Relaxed structures: Fe15Si

One point defect at a time was put into Fe15Si: Si-on-Fe antisite (site 1 of 4); Fe vacancy (site 2 of 4). The perfect cell has 32 atoms. Its lattice was held, and the atoms relaxed.

Fe15Si (Pm-3m), spin-polarized, relaxed in r2SCAN:
{"group": "Pm-3m", "cell": {"a": 5.708}, "sites": [["Fe", "1a", 0, 0, 0], ["Fe", "3c", 0, 0.5, 0.5], ["Fe", "3d", 0, 0, 0.5], ["Fe", "8g", 0.2501, 0.2501, 0.2501], ["Si", "1b", 0.5, 0.5, 0.5]]}

Fe15Si (Pm-3m), spin-polarized, relaxed in PBEsol:
{"group": "Pm-3m", "cell": {"a": 5.569}, "sites": [["Fe", "1a", 0, 0, 0], ["Fe", "3c", 0, 0.5, 0.5], ["Fe", "3d", 0, 0, 0.5], ["Fe", "8g", 0.2495, 0.2495, 0.2495], ["Si", "1b", 0.5, 0.5, 0.5]]}

A neutral Si-on-Fe antisite (site 1 of 4) in Fe15Si (Pm-3m), 32-atom cell, spin-polarized, relaxed in r2SCAN:
{"group": "Fm-3m", "cell": {"a": 11.417}, "sites": [["Fe", "4b", 0, 0, 0.5], ["Fe", "24d", 0, 0.25, 0.25], ["Fe", "24e", 0, 0, 0.2472], ["Fe", "32f", 0.1244, 0.1244, 0.3756], ["Fe", "32f", 0.1253, 0.1253, 0.1253], ["Si", "4a", 0, 0, 0], ["Si", "8c", 0.25, 0.25, 0.25]]}

A neutral Si-on-Fe antisite (site 1 of 4) in Fe15Si (Pm-3m), 32-atom cell, spin-polarized, relaxed in PBEsol:
{"group": "Fm-3m", "cell": {"a": 11.138}, "sites": [["Fe", "4b", 0, 0, 0.5], ["Fe", "24d", 0, 0.25, 0.25], ["Fe", "24e", 0, 0, 0.2493], ["Fe", "32f", 0.1249, 0.1249, 0.3751], ["Fe", "32f", 0.1249, 0.1249, 0.1249], ["Si", "4a", 0, 0, 0], ["Si", "8c", 0.25, 0.25, 0.25]]}

A neutral Fe vacancy (site 2 of 4) in Fe15Si (Pm-3m), 32-atom cell, spin-polarized, relaxed in r2SCAN:
{"group": "I4/mmm", "cell": {"a": 8.073, "c": 11.417}, "sites": [["Fe", "2b", 0, 0, 0.5], ["Fe", "4c", 0, 0.5, 0], ["Fe", "4d", 0, 0.5, 0.25], ["Fe", "8f", 0.25, 0.25, 0.25], ["Fe", "8h", 0.2461, 0.2461, 0.5], ["Fe", "16n", 0, 0.2377, 0.1192], ["Fe", "16n", 0, 0.2531, 0.3744], ["Si", "4e", 0, 0, 0.2598]]}

A neutral Fe vacancy (site 2 of 4) in Fe15Si (Pm-3m), 32-atom cell, spin-polarized, relaxed in PBEsol:
{"group": "I4/mmm", "cell": {"a": 7.876, "c": 11.138}, "sites": [["Fe", "2b", 0, 0, 0.5], ["Fe", "4c", 0, 0.5, 0], ["Fe", "4d", 0, 0.5, 0.25], ["Fe", "8f", 0.25, 0.25, 0.25], ["Fe", "8h", 0.2482, 0.2482, 0.5], ["Fe", "16n", 0, 0.2431, 0.121], ["Fe", "16n", 0, 0.2519, 0.3751], ["Si", "4e", 0, 0, 0.2541]]}
